Relaxed structures from a DFT study of an ordered monolayer of the amine C18H39N (R-NH2 → RNH2*, R = octadecyl) on bare α-Al2O3(0001)

They can include metastable forms, forms that only their symmetry keeps from distorting, and reference structures, such as a clean host or a free molecule. Many lattices were held, and may come from another functional. Learned potentials proposed many of the starting structures, and made any amorphous part.

A slab (16 Al, 18 C, 39 H, 1 N and 24 O atoms), relaxed in rev-vdW-DF2 with the first 10 atoms held:
98
Lattice="2.6948 7.7793 0 -4.4914 1.5559 0 0 0 54" pbc="T T F"
Al -4.49 1.556 1
Al -0.897 4.668 1
O -1.574 0.59 1.137
O -3.192 2.625 1.137
O -0.621 3.009 1.137
O -2.472 5.258 1.137
O 0.401 5.737 1.137
O -1.519 7.677 1.137
Al -3.592 4.149 2.002
Al 0.001 7.261 2.002
Al -1.797 2.072 2.304
Al -2.692 6.745 2.304
O -0.208 1.619 3.297
O -2.177 3.668 3.314
O 0.617 4.038 3.3
O -1.122 6.284 3.302
O 1.393 6.782 3.29
O -0.289 8.725 3.303
Al -0.881 4.674 4.216
Al 2.678 7.773 4.202
Al -3.584 4.144 4.581
Al -0.003 7.265 4.642
O -1.39 0.492 5.494
O -2.314 5.128 5.546
O 0.21 5.623 5.495
O -1.526 7.896 5.489
O -3.369 2.57 5.562
O -0.566 3.185 5.565
Al 1.801 5.211 6.531
Al -1.801 2.042 6.563
Al -0.882 4.694 6.837
Al 2.679 7.751 6.808
Al 0.891 2.576 7.479
O -2.987 1.123 7.676
O -0.413 1.491 7.717
O -2.004 3.559 7.691
O 0.637 4.255 7.699
O -1.289 6.221 7.682
O 1.545 6.667 7.652
Al -0.001 7.27 8.129
H 1.222 5.347 9.802
H -1.245 5.107 9.937
N 0.393 7.262 10.068
H 1.257 7.826 10.061
C 0.657 5.882 10.585
H 0.061 3.142 10.715
H -0.273 7.752 10.677
C -0.66 5.174 10.872
H -2.384 2.937 10.969
C -0.455 3.779 11.458
H 1.274 5.938 11.502
H -1.25 5.781 11.59
C -1.773 3.125 11.875
H -1.038 1.092 12.044
H 0.214 3.842 12.341
H -0.899 8.86 12.306
H -2.351 3.837 12.497
C -1.586 1.829 12.663
C -2.897 1.221 13.161
H 0.503 6.954 13.244
H -0.927 2.023 13.533
H -2.027 6.949 13.499
H -3.406 1.947 13.823
C -0.027 7.672 13.898
H -0.662 4.994 14.302
C -1.342 7.047 14.364
H -3.158 4.935 14.606
H 0.639 7.826 14.77
C -1.165 5.676 15.015
H -1.848 7.732 15.072
H -1.797 2.993 15.47
C -2.481 5.048 15.477
H 0.203 1.36 15.774
H -0.479 5.767 15.881
C -2.304 3.693 16.161
H -2.995 5.743 16.169
C -3.618 3.075 16.642
H -2.888 1.042 16.735
H -1.618 3.81 17.024
H 1.769 7.212 16.99
H 0.348 2.24 17.297
C -3.43 1.754 17.387
H -1.314 6.858 17.828
C 2.449 7.337 17.856
H 0.667 5.211 18.158
H -2.771 1.92 18.263
C -1.834 7.537 18.532
H 1.929 8.024 18.551
H -2.381 4.848 18.908
C 1.367 5.316 19.011
H -0.403 3.145 19.301
H -1.147 7.661 19.392
C -2.89 5.499 19.643
H 0.857 5.976 19.739
C 0.318 3.267 20.127
H 0.52 2.268 20.544
H -2.186 5.605 20.489
H -0.177 3.865 20.908

A slab (16 Al, 18 C, 39 H, 1 N and 24 O atoms), relaxed in rev-vdW-DF2 with the first 10 atoms held:
98
Lattice="2.6948 7.7793 0 -4.4914 1.5559 0 0 0 54" pbc="T T F"
Al -4.49 1.556 1
Al -0.897 4.668 1
O -1.574 0.59 1.137
O -3.192 2.625 1.137
O -0.621 3.009 1.137
O -2.472 5.258 1.137
O 0.401 5.737 1.137
O -1.519 7.677 1.137
Al -3.592 4.149 2.002
Al 0.001 7.261 2.002
Al -1.797 2.072 2.304
Al -2.692 6.745 2.305
O -0.208 1.619 3.295
O -2.174 3.67 3.311
O 0.618 4.04 3.299
O -1.122 6.284 3.308
O 1.392 6.783 3.29
O -0.291 8.724 3.305
Al -0.877 4.673 4.222
Al 2.676 7.774 4.204
Al -3.58 4.145 4.571
Al -0.008 7.267 4.648
O -1.388 0.486 5.497
O -3.365 2.574 5.55
O 0.216 5.629 5.503
O -1.537 7.9 5.497
O -0.56 3.191 5.555
O -2.32 5.122 5.554
Al -1.791 2.046 6.548
Al 1.803 5.219 6.552
Al -0.874 4.696 6.844
Al 2.683 7.755 6.815
Al -3.579 4.146 7.432
O -2.965 1.12 7.64
O -0.391 1.508 7.695
O -1.995 3.553 7.684
O 0.645 4.262 7.7
O -1.278 6.226 7.659
O 1.564 6.682 7.728
Al -0.001 7.279 8.149
H -1.429 1.722 9.833
H -3.898 1.563 9.872
H -1.378 6.919 10.03
N -0.461 7.39 10.079
C -0.612 8.779 10.61
H -2.618 3.705 10.715
H 0.124 6.831 10.712
C -1.948 1.654 10.808
H -0.167 3.88 10.879
C -2.086 3.045 11.426
H -1.333 1.02 11.48
H -1.168 8.746 11.566
C -0.744 3.674 11.802
H -1.492 5.693 12.055
H 1.076 5.744 12.183
H -2.719 2.983 12.336
H -0.148 2.944 12.385
C -0.9 4.952 12.627
C 0.427 5.573 13.069
H -0.286 7.613 13.223
H 2.256 7.615 13.408
H -1.506 4.73 13.528
H 0.982 4.842 13.688
C 0.267 6.883 13.843
H -1.78 1.78 14.266
C 1.591 7.504 14.288
H -3.767 3.379 14.513
H -0.373 6.703 14.73
C -1.262 1.088 14.959
H 2.113 6.81 14.974
C 0.066 1.707 15.397
H -0.607 3.765 15.416
H -2.603 5.388 15.673
H -1.929 0.989 15.84
H -3.9 2.562 16.074
C -0.09 3.058 16.093
C 1.234 3.669 16.553
H 0.515 5.706 16.665
H -1.446 7.311 16.889
H -0.761 2.94 16.968
H -2.721 4.5 17.195
C 1.063 4.988 17.307
C -2.114 7.179 17.763
H 1.651 7.658 17.762
H -3.02 1.521 18.058
H 0.414 4.821 18.19
H -1.585 6.486 18.445
C 2.18 6.973 18.453
H 0.043 1.882 18.834
C -3.709 1.412 18.919
H -1.932 3.579 19.201
H 1.505 6.844 19.322
C -3.933 2.783 19.56
H -0.496 8.526 19.637
C -2.645 3.455 20.034
H -0.137 1.118 20.413
H -2.841 4.453 20.457
H -2.142 2.852 20.808

A slab (16 Al, 18 C, 39 H, 1 N and 24 O atoms), relaxed in rev-vdW-DF2 with the first 10 atoms held:
98
Lattice="2.6948 7.7793 0 -4.4914 1.5559 0 0 0 54" pbc="T T F"
Al -4.49 1.556 1
Al -0.897 4.668 1
O -1.574 0.59 1.137
O -3.192 2.625 1.137
O -0.621 3.009 1.137
O -2.472 5.258 1.137
O 0.401 5.737 1.137
O -1.519 7.677 1.137
Al -3.592 4.149 2.002
Al 0.001 7.261 2.002
Al -1.797 2.072 2.304
Al -2.692 6.745 2.305
O -0.209 1.619 3.298
O -2.176 3.669 3.31
O 0.617 4.038 3.298
O -1.122 6.285 3.305
O 1.392 6.784 3.29
O -0.291 8.725 3.305
Al -0.879 4.674 4.215
Al 2.676 7.775 4.207
Al -3.582 4.144 4.576
Al -0.006 7.267 4.644
O -1.391 0.486 5.502
O -2.316 5.125 5.543
O 0.217 5.625 5.494
O -1.533 7.901 5.494
O -3.368 2.573 5.558
O -0.564 3.189 5.558
Al 1.803 5.214 6.535
Al -1.797 2.043 6.559
Al -0.876 4.692 6.828
Al 2.679 7.753 6.821
Al -3.591 4.137 7.46
O -1.277 6.224 7.646
O -2.975 1.12 7.662
O -0.404 1.502 7.707
O -1.998 3.56 7.686
O 0.642 4.26 7.698
O 1.558 6.67 7.708
Al -0.001 7.268 8.138
H -2.285 6.991 9.723
H -1.022 4.844 9.95
N -0.266 7.451 10.101
H -0.287 8.476 10.199
H 1.072 3.159 10.449
C -1.566 6.849 10.547
H 0.502 7.107 10.69
C -1.397 5.369 10.848
H -2.074 2.687 11.145
C -2.717 4.746 11.303
H -1.921 7.375 11.449
H -0.027 0.979 11.533
H -0.638 5.245 11.65
C -2.545 3.35 11.899
H 1.303 3.839 12.069
C -3.859 2.748 12.401
H -1.829 3.407 12.744
H -0.42 8.507 12.671
H 1.496 6.995 12.88
H 0.095 1.951 13.003
C -3.678 1.487 13.246
H -1.612 6.609 13.733
C 2.192 7.106 13.736
H 0.362 5.034 13.972
H -3.036 1.724 14.117
C -2.136 7.304 14.419
H 1.693 7.814 14.425
H -2.802 4.618 14.798
C 1.029 5.123 14.853
H -0.803 3.006 15.087
H -1.472 7.412 15.299
C 1.187 3.751 15.506
H 0.512 5.807 15.553
H -3.951 2.64 16.015
C -0.137 3.139 15.964
H -1.97 1.057 16.298
H -2.623 5.394 16.376
H -0.658 3.852 16.631
C 0.027 1.801 16.684
C -1.291 1.193 17.164
H 2.118 6.932 17.208
H -0.4 6.868 17.467
H -3.787 3.492 17.551
H -1.804 1.906 17.838
C 1.585 7.633 17.879
H 1.007 4.957 18.326
C 0.274 6.992 18.339
H -1.491 4.838 18.601
H 2.249 7.775 18.754
C 0.474 5.637 19.019
H -0.251 7.68 19.03
H -0.074 2.925 19.496
C -0.826 4.975 19.475
H 1.145 5.763 19.891
C -0.599 3.629 20.164
H -1.364 5.657 20.159
H -1.549 3.16 20.466
H 0.02 3.747 21.069
